Relaxed structures from a DFT study of interstitial Ta in HfO2 (P21/c)

They can include metastable forms, forms that only their symmetry keeps from distorting, and reference structures, such as a clean host or a free molecule. Many lattices were held, and may come from another functional. Learned potentials proposed many of the starting structures, and made any amorphous part.

A supercell with the defect (48 Hf, 96 O and 1 Ta atoms, charge -1), relaxed in r2SCAN:
145
Lattice="-4.2489 10.3633 -5.2169 4.2489 10.3633 5.2169 11.0918 -5.1816 -5.2374" pbc="T T T"
Hf 7.748 5.398 -8.937
O 6.174 6.512 -7.996
O 6.662 9.019 -7.773
O 6.652 3.86 -7.737
O 8.493 11.241 -7.051
O 8.456 0.872 -7.003
O 8.478 6.044 -7.039
O 3.362 6.059 -7.038
Hf 5.08 4.971 -6.77
Hf 5.096 10.146 -6.796
Hf 7.325 7.566 -6.35
Hf 7.266 2.38 -6.315
Hf 2.177 7.573 -6.323
O 9.036 -1.731 -6.075
O 8.964 3.455 -6.055
O 3.914 8.635 -6.076
O 9.015 8.659 -6.056
O 3.913 3.463 -6.043
O -1.222 8.673 -6.006
O 10.867 -3.904 -5.413
O 10.857 1.258 -5.35
O 5.739 6.437 -5.387
O 5.744 11.62 -5.393
O 5.692 1.242 -5.333
O 0.606 6.486 -5.327
O 10.7 6.473 -5.316
O 0.599 11.614 -5.32
O 10.842 11.641 -5.342
O 6.234 9.121 -5.205
O 6.193 3.919 -5.118
O 11.194 3.86 -5.101
O 1.115 9.126 -5.098
O 2.956 6.89 -4.454
O 7.992 1.712 -4.425
O 7.998 6.945 -4.41
O -2.161 12.092 -4.397
O 2.938 12.057 -4.406
O 8.061 12.101 -4.446
Hf 9.773 -2.366 -4.173
Hf 4.703 7.952 -4.215
Hf 4.658 13.173 -4.154
Hf 4.609 2.79 -4.139
Hf 9.711 2.77 -4.139
Hf -0.458 8.002 -4.121
Hf 9.768 7.994 -4.137
Hf -0.417 13.16 -4.091
Hf 9.774 13.184 -4.147
Hf 6.929 10.571 -3.79
Hf 6.837 0.203 -3.704
Hf 12.027 0.236 -3.733
Hf 1.773 5.443 -3.696
Hf 6.876 5.38 -3.728
Hf 11.786 5.377 -3.673
Hf 1.78 10.552 -3.677
Hf 11.968 10.604 -3.705
Hf 6.868 15.768 -3.711
O 8.584 -0.863 -3.463
O 3.505 9.444 -3.467
O 8.647 9.55 -3.47
O 3.449 4.297 -3.401
O 8.585 4.318 -3.449
O -1.617 9.512 -3.4
O 3.483 14.659 -3.409
O 8.584 14.679 -3.433
O 10.427 1.305 -2.765
O 5.282 6.476 -2.767
O 5.39 11.701 -2.824
O 5.264 1.326 -2.722
O 0.21 6.538 -2.7
O 10.276 6.579 -2.658
O 5.946 8.927 -2.671
O 0.243 11.666 -2.672
O 10.405 11.718 -2.728
O 5.303 16.89 -2.722
O 5.757 -1.319 -2.495
O 0.683 3.81 -2.493
O 5.774 3.821 -2.504
O 10.812 3.806 -2.479
O 0.712 9.043 -2.474
O 10.936 9.057 -2.511
O 0.688 14.177 -2.48
O 5.792 14.215 -2.512
O 2.401 0.887 -1.861
O 7.605 0.863 -1.822
O 7.585 5.955 -1.819
O 12.642 5.996 -1.775
O 2.539 6.11 -1.816
O 7.614 11.204 -1.834
O 2.533 16.444 -1.808
Hf 4.458 10.12 -1.734
O 2.67 11.263 -1.738
Hf 4.158 -0.201 -1.556
Hf -0.901 4.994 -1.511
Hf 4.237 4.97 -1.528
Hf 9.317 4.96 -1.506
Hf -0.887 10.137 -1.486
Hf 9.334 10.136 -1.539
Hf -0.872 15.332 -1.524
Hf 4.239 15.346 -1.532
Hf 6.465 7.511 -1.151
Hf 1.368 2.412 -1.056
Hf 6.422 2.355 -1.089
Hf 11.551 2.371 -1.123
Hf 11.536 7.557 -1.103
Hf 6.46 12.737 -1.113
Hf 1.321 17.918 -1.086
Hf 1.337 7.588 -1.045
Hf 1.31 12.703 -1.004
O 8.24 8.558 -0.882
O 8.143 3.434 -0.812
O 3.057 3.479 -0.771
O 13.257 3.461 -0.799
O 3.048 8.779 -0.755
O 3.025 13.869 -0.797
O 4.851 11.704 -0.214
O 4.894 6.41 -0.123
O 9.988 6.415 -0.091
O 5.633 9.031 -0.055
O 0.259 3.943 0.104
O 5.375 3.905 0.123
O 10.468 3.914 0.11
O 10.478 9.099 0.112
O 0.231 14.324 0.107
O 5.394 14.376 0.083
O 0.229 19.492 0.111
Ta 3.057 10.656 0.401
O 7.215 6.847 0.772
O 2.122 6.896 0.773
O 12.302 6.915 0.795
O 7.143 12.078 0.775
O 2.049 17.316 0.826
Hf 3.902 8.022 1.046
O 1.904 12.366 1.023
Hf 8.881 7.983 1.066
Hf 3.786 13.327 1.07
Hf 5.898 10.509 1.431
Hf 6.018 5.388 1.525
O 2.636 4.304 1.804
O 7.69 9.459 1.794
O 2.664 14.845 1.791
O 2.412 9.33 1.886
O 4.172 11.567 2.248
O 4.476 6.497 2.514
O 4.923 9.017 2.735
Hf 3.302 10.137 3.7
